Relaxed structures from a DFT study of a vacancy of O at the 180° domain wall on (010) in polar orthorhombic (Pca21) Hf0.5Zr0.5O2

They can include metastable forms and reference structures, such as a clean host or a free molecule. Learned potentials proposed many of the starting structures, and made any amorphous part.

The defect with the wall at one place (Hf28O111Zr28, charge +1, net moment 1 μB), relaxed in r2SCAN+rVV10:
167
Lattice="5.0629 5.2509 0 -5.0629 5.2509 0 0.001 0.0001 35.2089" pbc="T T T"
O -1.229 1.376 0.221
O -3.776 6.509 0.225
O 1.286 6.509 0.225
O -1.229 6.627 0.221
Hf 0.063 2.808 1.145
Hf 0.063 8.059 1.145
Zr -2.47 5.079 1.151
Zr 2.593 5.079 1.151
O -3.127 3.278 2.107
O 1.936 3.278 2.107
O -0.585 4.56 2.136
O -0.585 9.812 2.135
O -0.569 1.94 2.882
O -3.112 5.902 2.907
O 1.951 5.903 2.907
O -0.569 7.191 2.881
Hf 0.084 0.18 3.842
Hf 0.085 5.431 3.843
Zr -2.447 7.711 3.835
Zr 2.616 7.711 3.836
O -1.182 3.869 4.823
O -3.728 4.02 4.82
O 1.334 4.02 4.82
O -1.182 9.119 4.82
O -1.17 1.238 5.231
O 1.346 1.4 5.233
O -1.171 6.488 5.231
O 1.345 6.653 5.232
Hf 0.078 2.801 6.169
Zr -2.456 5.093 6.175
Zr 2.609 5.093 6.177
Hf 0.075 8.054 6.17
O -3.158 3.309 7.173
O 1.914 3.304 7.166
O -0.616 4.537 7.199
O -0.606 9.796 7.192
O -0.588 1.929 7.899
O -3.134 5.921 7.925
O 1.924 5.927 7.918
O -0.598 7.179 7.894
Hf 0.093 0.172 8.87
Hf 0.082 5.432 8.861
Zr -2.448 7.718 8.86
Zr 2.628 7.723 8.855
O 1.329 4.033 9.847
O -1.188 3.871 9.886
O -3.717 4.038 9.89
O -1.177 9.111 9.857
O -1.156 1.229 10.252
O -1.158 6.481 10.267
O -3.702 6.655 10.28
O 1.363 6.67 10.261
Hf 0.083 2.802 11.199
Zr -2.44 5.107 11.238
Zr 2.604 5.105 11.192
Hf 0.086 8.044 11.19
O 1.91 3.312 12.177
O -0.643 9.763 12.23
O -3.183 3.348 12.271
O -0.617 4.526 12.268
O -0.604 1.893 12.899
O -0.56 7.157 12.914
O 1.95 5.922 12.953
O -3.131 5.965 13.023
Hf 0.11 0.124 13.849
Zr -2.385 2.474 13.894
Hf 0.115 5.422 13.926
Zr -2.375 7.784 13.852
O -1.107 3.812 14.923
O 1.399 4.009 14.895
O -1.099 9.092 14.9
O -3.666 4.151 14.979
O -0.966 1.194 15.317
O -1.214 6.47 15.283
O 1.411 6.68 15.286
Hf 0.143 2.796 16.312
Zr -2.327 5.022 16.345
Zr 2.695 5.083 16.284
Hf 0.131 8.048 16.29
O 1.987 3.251 17.192
O -3.103 3.264 17.273
O -0.529 4.488 17.286
O -0.595 9.741 17.307
O -3.198 5.958 17.892
O -0.586 7.101 17.937
O -0.593 1.888 17.966
O 1.951 5.89 17.982
Hf 0.104 0.155 18.993
Hf 0.136 5.408 19.017
Zr -2.403 7.702 18.971
Zr 2.651 7.686 18.999
O -1.124 3.838 19.928
O -3.671 4.018 19.923
O 1.398 4 19.919
O -1.127 9.08 19.938
O -1.141 1.213 20.348
O -1.146 6.471 20.325
O -3.681 6.629 20.311
O 1.37 6.62 20.343
Hf 0.126 2.779 21.322
Zr -2.408 5.067 21.333
Zr 2.656 5.057 21.343
Hf 0.122 8.04 21.33
O -3.079 3.259 22.25
O 1.982 3.255 22.253
O -0.53 4.547 22.271
O -0.537 9.796 22.283
O -0.563 1.917 23.02
O -3.109 5.89 23.044
O -0.567 7.164 23.017
O 1.96 5.888 23.051
Hf 0.082 0.17 24.027
Hf 0.082 5.418 24.022
Zr -2.451 7.689 24.023
Zr 2.613 7.691 24.02
O 1.301 3.869 24.933
O -1.215 3.992 24.933
O 3.847 3.992 24.935
O 1.301 9.12 24.933
O -1.188 1.25 25.385
O -1.187 6.5 25.383
O -3.735 6.612 25.382
O 1.327 6.613 25.38
Hf 0.037 2.798 26.33
Zr -2.492 5.065 26.337
Zr 2.569 5.066 26.337
Hf 0.037 8.049 26.329
O -1.844 3.261 27.264
O -4.385 4.556 27.292
O 0.677 4.556 27.292
O -1.844 8.512 27.264
O 0.672 1.925 28.042
O 0.672 7.176 28.042
O -1.847 5.896 28.067
O 3.215 5.896 28.067
Hf 0.018 0.168 29.028
Hf 0.018 5.42 29.028
Zr -2.514 7.701 29.023
Zr 2.549 7.701 29.023
O 1.274 3.861 29.973
O -1.243 4.006 29.97
O 3.82 4.006 29.97
O 1.274 9.112 29.973
O -1.24 1.379 30.395
O -3.786 6.488 30.393
O 1.277 6.488 30.393
O -1.24 6.63 30.395
Hf 0.014 2.798 31.349
Hf 0.014 8.049 31.349
Zr -2.517 5.076 31.357
Zr 2.546 5.076 31.357
O -1.855 3.272 32.298
O 0.662 4.559 32.323
O -1.856 8.523 32.298
O 0.662 9.81 32.323
O 0.671 1.935 33.074
O -1.852 5.896 33.102
O 3.211 5.896 33.102
O 0.671 7.186 33.074
Hf 0.026 0.181 34.047
Hf 0.026 5.432 34.047
Zr -2.505 7.702 34.042
Zr 2.558 7.702 34.042
O -1.201 3.885 34.983
O -3.747 4 34.985
O 1.315 4 34.985
O -1.201 9.136 34.983
